Relaxed structures from a DFT study of these cases:
- bis(ethylcyclopentadienyl)ruthenium adsorbed on a full inhibitor layer of HCOOH (bound by HCOOH → CHO2* + ½ H2; 5.6 per nm²) on bare TiN(100)
- the reaction [CHO2]* + Ru(EtCp)2 → EtCp* + [CHO2]Ru(EtCp)* (Ru(EtCp)2 = bis(ethylcyclopentadienyl)ruthenium) at a full inhibitor layer of HCOOH (bound by HCOOH → CHO2* + ½ H2; 5.6 per nm²) on bare TiN(100)
- bis(ethylcyclopentadienyl)ruthenium adsorbed on a full inhibitor layer of HCOOH (bound by HCOOH → CHO2* + ½ H2; 5.6 per nm²), less one molecule per cell, on bare TiN(100)

They can include metastable forms and reference structures, such as a clean host or a free molecule. Learned potentials proposed many of the starting structures, and made any amorphous part.

A slab (C23H27N80O18RuTi80), relaxed in r2SCAN+rVV10 with the first 80 atoms held:
229
Lattice="13.3585 0 0 0 13.3585 0 0 0 27.5" pbc="T T F"
N 0 0 6
N 6.679 0 6
Ti 4.676 0.668 6
Ti 11.355 0.668 6
N 2.672 1.336 6
N 9.351 1.336 6
Ti 0.668 2.004 6
Ti 7.347 2.004 6
N 5.343 2.672 6
N 12.023 2.672 6
Ti 3.34 3.34 6
Ti 10.019 3.34 6
N 1.336 4.008 6
N 8.015 4.008 6
Ti 6.011 4.676 6
Ti 12.691 4.676 6
N 4.008 5.343 6
N 10.687 5.343 6
Ti 2.004 6.011 6
Ti 8.683 6.011 6
N 0 6.679 6
N 6.679 6.679 6
Ti 4.676 7.347 6
Ti 11.355 7.347 6
N 2.672 8.015 6
N 9.351 8.015 6
Ti 0.668 8.683 6
Ti 7.347 8.683 6
N 5.343 9.351 6
N 12.023 9.351 6
Ti 3.34 10.019 6
Ti 10.019 10.019 6
N 1.336 10.687 6
N 8.015 10.687 6
Ti 6.011 11.355 6
Ti 12.691 11.355 6
N 4.008 12.023 6
N 10.687 12.023 6
Ti 2.004 12.691 6
Ti 8.683 12.691 6
Ti 0 0 8.112
Ti 6.679 0 8.112
N 4.676 0.668 8.112
N 11.355 0.668 8.112
Ti 2.672 1.336 8.112
Ti 9.351 1.336 8.112
N 0.668 2.004 8.112
N 7.347 2.004 8.112
Ti 5.343 2.672 8.112
Ti 12.023 2.672 8.112
N 3.34 3.34 8.112
N 10.019 3.34 8.112
Ti 1.336 4.008 8.112
Ti 8.015 4.008 8.112
N 6.011 4.676 8.112
N 12.691 4.676 8.112
Ti 4.008 5.343 8.112
Ti 10.687 5.343 8.112
N 2.004 6.011 8.112
N 8.683 6.011 8.112
Ti 0 6.679 8.112
Ti 6.679 6.679 8.112
N 4.676 7.347 8.112
N 11.355 7.347 8.112
Ti 2.672 8.015 8.112
Ti 9.351 8.015 8.112
N 0.668 8.683 8.112
N 7.347 8.683 8.112
Ti 5.343 9.351 8.112
Ti 12.023 9.351 8.112
N 3.34 10.019 8.112
N 10.019 10.019 8.112
Ti 1.336 10.687 8.112
Ti 8.015 10.687 8.112
N 6.011 11.355 8.112
N 12.691 11.355 8.112
Ti 4.008 12.023 8.112
Ti 10.687 12.023 8.112
N 2.004 12.691 8.112
N 8.683 12.691 8.112
N 13.355 0 10.234
Ti 4.666 0.67 10.219
Ti 11.331 0.659 10.218
N 2.673 1.338 10.247
N 9.349 1.333 10.249
Ti 0.688 2.022 10.215
Ti 7.359 2.001 10.223
N 12.026 2.673 10.243
Ti 3.35 3.345 10.221
Ti 10.013 3.343 10.224
Ti 6.025 4.672 10.225
Ti 12.697 4.691 10.24
Ti 2.008 6.005 10.23
Ti 8.689 6.015 10.229
Ti 11.36 7.349 10.236
Ti 4.674 7.352 10.227
Ti 0.664 8.683 10.237
Ti 7.348 8.678 10.226
Ti 3.332 10.014 10.231
Ti 10.015 10.026 10.229
Ti 12.682 11.335 10.236
Ti 5.997 11.357 10.223
Ti 2.014 12.686 10.215
Ti 8.675 12.684 10.222
N 6.673 0.001 10.252
N 5.351 2.669 10.253
N 1.341 4.012 10.257
N 8.02 4.008 10.255
N 4.017 5.345 10.257
N 10.692 5.344 10.258
N 0.005 6.682 10.265
N 6.68 6.678 10.257
N 2.668 8.013 10.261
N 9.354 8.017 10.26
N 12.018 9.348 10.265
N 5.341 9.351 10.258
N 1.331 10.687 10.261
N 8.006 10.685 10.256
N 4.004 12.021 10.252
N 10.683 12.02 10.255
Ti 13.35 0.002 12.212
Ti 12.035 2.674 12.245
N 4.646 0.66 12.282
N 11.376 0.676 12.307
N 0.65 1.994 12.303
N 7.375 2.009 12.296
N 3.381 3.346 12.274
N 10.039 3.311 12.302
N 6.037 4.649 12.293
N 2.027 5.987 12.293
N 8.677 6.033 12.298
N 11.369 7.324 12.304
N 4.666 7.367 12.3
N 0.654 8.71 12.307
N 7.356 8.663 12.299
N 3.342 10 12.306
N 9.997 10.044 12.294
N 5.985 11.378 12.288
N 1.981 12.722 12.292
N 8.645 12.678 12.285
Ti 6.661 0.004 12.356
Ti 2.659 1.346 12.352
Ti 9.356 1.315 12.353
Ti 5.365 2.664 12.359
Ti 1.348 3.998 12.371
Ti 8.041 4 12.364
N 12.701 4.665 12.381
Ti 4.03 5.34 12.364
Ti 10.694 5.341 12.367
Ti 0.008 6.666 12.383
Ti 6.683 6.675 12.366
Ti 2.667 8.014 12.374
Ti 9.353 8.02 12.371
Ti 5.34 9.355 12.367
Ti 12.016 9.362 12.384
Ti 1.328 10.697 12.376
Ti 7.994 10.691 12.363
N 12.683 11.37 12.376
Ti 3.983 12.03 12.361
Ti 10.678 12.031 12.369
O 6.439 0.28 14.383
O 9.408 0.957 14.386
O 2.597 1.678 14.383
O 5.492 2.328 14.392
O 1.692 3.742 14.38
O 8.345 4.185 14.405
O 10.347 5.222 14.396
O 4.364 5.469 14.394
O 6.366 6.508 14.393
O 0.343 6.82 14.409
O 2.353 7.843 14.399
O 9.66 8.189 14.396
O 11.677 9.199 14.404
O 5.661 9.528 14.393
O 7.666 10.562 14.392
O 1.651 10.897 14.411
O 3.679 11.887 14.397
O 10.432 12.307 14.401
H 11.065 2.637 14.651
C 5.894 1.268 14.939
C 2.29 2.778 14.919
C 9.833 13.272 14.947
C 9.327 4.745 14.958
C 5.371 5.979 14.951
C 1.352 7.329 14.962
C 10.667 8.695 14.958
C 6.659 10.053 14.95
C 2.677 11.376 14.961
C 11.906 2.574 15.331
H 12.339 0.364 15.426
C 12.537 1.368 15.779
H 12.236 4.707 15.914
H 5.751 1.194 16.026
H 2.582 2.906 15.969
H 9.683 13.205 16.033
C 12.478 3.665 16.055
H 9.303 4.813 16.056
H 5.382 5.958 16.052
H 1.361 7.323 16.063
H 10.661 8.696 16.058
H 6.651 10.071 16.051
H 2.696 11.35 16.062
H 8.177 2.873 16.5
H 1.919 0.552 16.705
C 0.151 1.707 16.771
H 7.982 1.192 16.912
C 0.099 3.131 16.94
C 8.129 2.185 17.346
C 1.102 0.747 17.414
Ru 11.53 2.314 17.49
H 0.716 3.71 17.61
H 0.589 13.149 17.557
H 6.01 2.59 17.67
C 9.403 2.192 18.127
C 6.94 2.552 18.241
H 9.868 0.018 18.376
C 10.112 1.046 18.606
H 2.283 2.141 18.594
H 9.724 4.368 18.561
C 1.685 1.237 18.733
C 10.033 3.342 18.705
H 7.089 3.536 18.692
H 6.819 1.832 19.053
H 2.334 0.481 19.177
H 0.89 1.472 19.445
C 11.161 1.479 19.471
C 11.11 2.906 19.535
H 11.855 0.842 19.998
H 11.766 3.541 20.112

A slab (C23H27N80O18RuTi80), relaxed in r2SCAN+rVV10 with the first 80 atoms held:
229
Lattice="13.3585 0 0 0 13.3585 0 0 0 27.5" pbc="T T F"
N 0 0 6
N 6.679 0 6
Ti 4.676 0.668 6
Ti 11.355 0.668 6
N 2.672 1.336 6
N 9.351 1.336 6
Ti 0.668 2.004 6
Ti 7.347 2.004 6
N 5.343 2.672 6
N 12.023 2.672 6
Ti 3.34 3.34 6
Ti 10.019 3.34 6
N 1.336 4.008 6
N 8.015 4.008 6
Ti 6.011 4.676 6
Ti 12.691 4.676 6
N 4.008 5.343 6
N 10.687 5.343 6
Ti 2.004 6.011 6
Ti 8.683 6.011 6
N 0 6.679 6
N 6.679 6.679 6
Ti 4.676 7.347 6
Ti 11.355 7.347 6
N 2.672 8.015 6
N 9.351 8.015 6
Ti 0.668 8.683 6
Ti 7.347 8.683 6
N 5.343 9.351 6
N 12.023 9.351 6
Ti 3.34 10.019 6
Ti 10.019 10.019 6
N 1.336 10.687 6
N 8.015 10.687 6
Ti 6.011 11.355 6
Ti 12.691 11.355 6
N 4.008 12.023 6
N 10.687 12.023 6
Ti 2.004 12.691 6
Ti 8.683 12.691 6
Ti 0 0 8.112
Ti 6.679 0 8.112
N 4.676 0.668 8.112
N 11.355 0.668 8.112
Ti 2.672 1.336 8.112
Ti 9.351 1.336 8.112
N 0.668 2.004 8.112
N 7.347 2.004 8.112
Ti 5.343 2.672 8.112
Ti 12.023 2.672 8.112
N 3.34 3.34 8.112
N 10.019 3.34 8.112
Ti 1.336 4.008 8.112
Ti 8.015 4.008 8.112
N 6.011 4.676 8.112
N 12.691 4.676 8.112
Ti 4.008 5.343 8.112
Ti 10.687 5.343 8.112
N 2.004 6.011 8.112
N 8.683 6.011 8.112
Ti 0 6.679 8.112
Ti 6.679 6.679 8.112
N 4.676 7.347 8.112
N 11.355 7.347 8.112
Ti 2.672 8.015 8.112
Ti 9.351 8.015 8.112
N 0.668 8.683 8.112
N 7.347 8.683 8.112
Ti 5.343 9.351 8.112
Ti 12.023 9.351 8.112
N 3.34 10.019 8.112
N 10.019 10.019 8.112
Ti 1.336 10.687 8.112
Ti 8.015 10.687 8.112
N 6.011 11.355 8.112
N 12.691 11.355 8.112
Ti 4.008 12.023 8.112
Ti 10.687 12.023 8.112
N 2.004 12.691 8.112
N 8.683 12.691 8.112
N 13.356 -0.001 10.235
Ti 11.336 0.65 10.214
Ti 4.664 0.669 10.224
N 2.674 1.339 10.249
N 9.349 1.333 10.248
Ti 0.691 2.011 10.217
Ti 7.355 2.001 10.221
N 12.025 2.673 10.23
Ti 3.349 3.347 10.223
Ti 10.005 3.344 10.214
Ti 6.025 4.671 10.224
Ti 12.7 4.698 10.232
Ti 2.009 6.004 10.228
Ti 8.689 6.017 10.23
Ti 11.358 7.347 10.235
Ti 4.674 7.351 10.227
Ti 0.663 8.682 10.234
Ti 7.349 8.678 10.227
Ti 3.335 10.015 10.228
Ti 10.014 10.026 10.229
Ti 12.685 11.342 10.242
Ti 5.999 11.359 10.225
Ti 2.009 12.689 10.223
Ti 8.672 12.685 10.224
N 6.672 0.003 10.255
N 5.349 2.669 10.254
N 1.34 4.01 10.255
N 8.018 4.009 10.253
N 4.017 5.345 10.256
N 10.691 5.343 10.259
N 0.005 6.683 10.264
N 6.68 6.678 10.258
N 2.669 8.013 10.26
N 9.355 8.017 10.26
N 12.018 9.35 10.263
N 5.343 9.352 10.257
N 1.332 10.687 10.258
N 8.006 10.685 10.257
N 4.003 12.022 10.256
N 10.681 12.018 10.254
Ti 13.351 -0.001 12.244
Ti 12.03 2.678 12.203
N 4.647 0.661 12.295
N 11.368 0.681 12.289
N 0.644 1.999 12.303
N 7.376 2.01 12.291
N 10.042 3.31 12.289
N 3.375 3.351 12.288
N 6.036 4.65 12.29
N 2.025 5.987 12.292
N 8.68 6.031 12.304
N 11.37 7.321 12.302
N 4.667 7.367 12.298
N 0.654 8.707 12.3
N 7.357 8.662 12.299
N 3.347 9.996 12.294
N 9.996 10.043 12.296
N 5.987 11.38 12.292
N 1.985 12.718 12.3
N 8.645 12.685 12.291
Ti 6.662 0.006 12.365
Ti 9.362 1.324 12.354
Ti 2.663 1.358 12.353
Ti 5.364 2.665 12.363
Ti 1.343 4 12.369
Ti 8.04 4 12.363
N 12.697 4.663 12.372
Ti 4.028 5.337 12.366
Ti 10.693 5.334 12.375
Ti 0.005 6.668 12.384
Ti 6.684 6.676 12.369
Ti 2.67 8.01 12.373
Ti 9.357 8.018 12.373
Ti 5.34 9.354 12.367
Ti 12.018 9.368 12.38
Ti 1.329 10.691 12.369
Ti 7.992 10.689 12.367
N 12.682 11.364 12.38
Ti 3.981 12.032 12.368
Ti 10.668 12.029 12.362
O 6.498 0.32 14.396
H 12.491 0.282 14.379
O 9.488 1.011 14.403
O 2.583 1.705 14.394
O 5.536 2.36 14.391
O 1.58 3.724 14.404
O 8.344 4.145 14.394
O 10.373 5.131 14.406
O 4.357 5.47 14.39
O 6.362 6.503 14.392
O 0.341 6.835 14.401
O 2.358 7.844 14.397
O 9.689 8.166 14.396
O 11.695 9.199 14.403
O 5.661 9.516 14.393
O 7.666 10.549 14.397
O 1.688 10.785 14.391
O 3.686 11.829 14.402
O 10.395 12.304 14.405
H 0.894 0.079 14.722
C 5.364 5.978 14.95
C 6.019 1.342 14.952
C 2.164 2.754 14.954
C 9.351 4.646 14.958
C 1.348 7.342 14.959
C 10.704 8.655 14.957
C 6.66 10.036 14.953
C 2.724 11.229 14.954
C 9.854 13.298 14.954
C 13.242 0.018 15.135
H 13.058 12.344 15.427
H 13.209 2.01 15.968
H 2.315 2.82 16.041
H 5.372 5.959 16.049
H 2.779 11.099 16.043
H 9.696 13.228 16.041
H 6.02 1.347 16.051
H 9.34 4.656 16.057
H 1.344 7.35 16.059
H 10.73 8.601 16.053
H 6.655 10.043 16.052
C 13.087 0.974 16.312
H 0.251 10.186 16.339
H 2.57 0.088 16.371
H 11.191 11.196 16.608
H 12.066 0.911 16.705
C 2.045 0.256 17.3
C 0.687 0.696 17.426
C 0.263 10.308 17.413
C 11.185 11.21 17.702
H 9.116 10.544 17.764
H 10.29 9.253 18.045
H 2.301 9.577 17.994
H 10.972 12.242 18.001
C 10.072 10.306 18.235
C 12.539 10.813 18.202
C 1.349 9.992 18.286
Ru 0.907 12.135 18.459
C 2.608 0.152 18.606
C 0.426 0.867 18.822
H 3.619 13.211 18.837
H 12.848 1.198 19.247
H 9.958 10.421 19.315
C 1.607 0.528 19.551
C 0.942 10.29 19.622
C 12.966 10.796 19.569
H 12.374 11.107 20.418
H 1.533 10.149 20.513
H 1.724 0.562 20.622

A slab (C23H27N80O18RuTi80), relaxed in r2SCAN+rVV10 with the first 80 atoms held:
229
Lattice="13.3585 0 0 0 13.3585 0 0 0 27.5" pbc="T T F"
N 0 0 6
N 6.679 0 6
Ti 4.676 0.668 6
Ti 11.355 0.668 6
N 2.672 1.336 6
N 9.351 1.336 6
Ti 0.668 2.004 6
Ti 7.347 2.004 6
N 5.343 2.672 6
N 12.023 2.672 6
Ti 3.34 3.34 6
Ti 10.019 3.34 6
N 1.336 4.008 6
N 8.015 4.008 6
Ti 6.011 4.676 6
Ti 12.691 4.676 6
N 4.008 5.343 6
N 10.687 5.343 6
Ti 2.004 6.011 6
Ti 8.683 6.011 6
N 0 6.679 6
N 6.679 6.679 6
Ti 4.676 7.347 6
Ti 11.355 7.347 6
N 2.672 8.015 6
N 9.351 8.015 6
Ti 0.668 8.683 6
Ti 7.347 8.683 6
N 5.343 9.351 6
N 12.023 9.351 6
Ti 3.34 10.019 6
Ti 10.019 10.019 6
N 1.336 10.687 6
N 8.015 10.687 6
Ti 6.011 11.355 6
Ti 12.691 11.355 6
N 4.008 12.023 6
N 10.687 12.023 6
Ti 2.004 12.691 6
Ti 8.683 12.691 6
Ti 0 0 8.112
Ti 6.679 0 8.112
N 4.676 0.668 8.112
N 11.355 0.668 8.112
Ti 2.672 1.336 8.112
Ti 9.351 1.336 8.112
N 0.668 2.004 8.112
N 7.347 2.004 8.112
Ti 5.343 2.672 8.112
Ti 12.023 2.672 8.112
N 3.34 3.34 8.112
N 10.019 3.34 8.112
Ti 1.336 4.008 8.112
Ti 8.015 4.008 8.112
N 6.011 4.676 8.112
N 12.691 4.676 8.112
Ti 4.008 5.343 8.112
Ti 10.687 5.343 8.112
N 2.004 6.011 8.112
N 8.683 6.011 8.112
Ti 0 6.679 8.112
Ti 6.679 6.679 8.112
N 4.676 7.347 8.112
N 11.355 7.347 8.112
Ti 2.672 8.015 8.112
Ti 9.351 8.015 8.112
N 0.668 8.683 8.112
N 7.347 8.683 8.112
Ti 5.343 9.351 8.112
Ti 12.023 9.351 8.112
N 3.34 10.019 8.112
N 10.019 10.019 8.112
Ti 1.336 10.687 8.112
Ti 8.015 10.687 8.112
N 6.011 11.355 8.112
N 12.691 11.355 8.112
Ti 4.008 12.023 8.112
Ti 10.687 12.023 8.112
N 2.004 12.691 8.112
N 8.683 12.691 8.112
N 13.356 -0.001 10.236
Ti 4.664 0.67 10.222
Ti 11.332 0.655 10.215
N 9.349 1.333 10.249
Ti 0.69 2.017 10.217
Ti 7.359 2 10.22
N 12.025 2.672 10.238
Ti 3.349 3.345 10.221
Ti 10.01 3.344 10.217
Ti 6.024 4.671 10.222
Ti 12.698 4.694 10.238
Ti 2.008 6.004 10.228
Ti 8.69 6.016 10.229
Ti 11.359 7.347 10.237
Ti 4.674 7.353 10.225
Ti 0.663 8.682 10.236
Ti 7.35 8.678 10.226
Ti 3.334 10.014 10.228
Ti 10.015 10.027 10.23
Ti 12.683 11.336 10.238
Ti 5.999 11.359 10.223
Ti 2.014 12.687 10.219
Ti 8.675 12.685 10.222
N 6.672 0.002 10.253
N 2.673 1.339 10.251
N 5.35 2.669 10.253
N 1.34 4.011 10.254
N 8.019 4.009 10.251
N 4.017 5.345 10.255
N 10.691 5.343 10.261
N 0.004 6.682 10.265
N 6.68 6.678 10.256
N 2.668 8.013 10.259
N 9.355 8.018 10.26
N 12.018 9.348 10.264
N 5.343 9.352 10.256
N 1.332 10.687 10.259
N 8.006 10.685 10.256
N 4.004 12.021 10.252
N 10.682 12.02 10.256
Ti 12.031 2.672 12.225
Ti 13.35 13.352 12.222
N 4.647 0.661 12.29
N 11.377 0.677 12.305
N 0.647 1.995 12.31
N 7.375 2.011 12.288
N 3.38 3.347 12.277
N 10.04 3.311 12.295
N 6.035 4.65 12.288
N 2.027 5.988 12.289
N 8.677 6.033 12.298
N 11.368 7.321 12.305
N 4.667 7.367 12.297
N 0.654 8.708 12.304
N 7.357 8.663 12.298
N 3.347 9.997 12.296
N 9.996 10.045 12.293
N 5.988 11.38 12.289
N 1.982 12.72 12.3
N 8.645 12.684 12.284
Ti 6.663 0.007 12.36
Ti 2.656 1.349 12.361
Ti 9.364 1.327 12.362
Ti 5.361 2.663 12.36
Ti 1.348 4.003 12.365
Ti 8.035 3.998 12.358
N 12.698 4.662 12.382
Ti 4.033 5.34 12.363
Ti 10.691 5.334 12.377
Ti 0.004 6.667 12.384
Ti 6.684 6.677 12.365
Ti 2.668 8.009 12.371
Ti 9.355 8.018 12.372
Ti 5.339 9.354 12.366
Ti 12.018 9.366 12.382
Ti 1.334 10.692 12.371
Ti 7.992 10.69 12.365
N 12.683 11.365 12.377
Ti 3.986 12.034 12.361
Ti 10.671 12.034 12.372
O 6.489 0.313 14.389
O 9.434 0.998 14.387
O 2.59 1.71 14.399
O 5.532 2.355 14.391
O 1.682 3.774 14.383
O 8.315 4.161 14.387
O 10.33 5.175 14.405
O 4.362 5.472 14.392
O 6.365 6.51 14.39
O 0.345 6.823 14.405
O 2.36 7.837 14.397
O 9.667 8.19 14.398
O 11.68 9.208 14.404
O 5.658 9.522 14.392
O 7.662 10.557 14.392
O 1.696 10.828 14.395
O 3.701 11.861 14.396
O 10.382 12.311 14.399
H 12.801 12.75 14.776
C 6.008 1.332 14.948
H 13.244 2.395 14.891
C 2.294 2.816 14.927
C 5.368 5.985 14.949
C 6.655 10.048 14.95
C 9.79 13.282 14.94
C 9.303 4.694 14.953
C 1.356 7.326 14.958
C 10.67 8.703 14.959
C 2.72 11.304 14.952
C 12.596 2.14 15.717
H 0.863 13.141 15.733
C 13.145 12.956 15.803
H 6.003 1.328 16.048
H 2.591 2.959 15.969
H 5.375 5.973 16.049
H 6.646 10.065 16.049
H 2.755 11.231 16.049
H 9.558 13.183 16.008
H 9.266 4.742 16.05
H 1.364 7.318 16.058
H 10.664 8.711 16.058
H 11.661 4.103 16.21
H 0.03 10.857 16.248
C 12.466 0.838 16.296
C 11.751 3.049 16.421
H 11.78 11.481 16.587
C 12.845 11.718 16.635
C 11.522 0.952 17.368
C 11.077 2.31 17.441
H 2.751 1.767 17.716
H 1.875 4.334 17.66
H 13.118 11.873 17.682
Ru 13.208 2.247 17.825
H 1.909 12.681 17.78
H 11.201 0.147 18.011
H 10.364 2.705 18.15
C 1.98 2.195 18.34
C 1.524 3.551 18.315
C 2.317 12.62 18.79
H 3.341 12.999 18.76
H 2.359 11.569 19.079
C 1.25 1.485 19.342
C 0.509 3.687 19.309
H 13.321 4.589 19.537
C 1.462 0.062 19.763
C 0.335 2.414 19.935
H 0.488 12.94 19.897
H 12.994 2.186 20.726
H 1.938 0.058 20.752
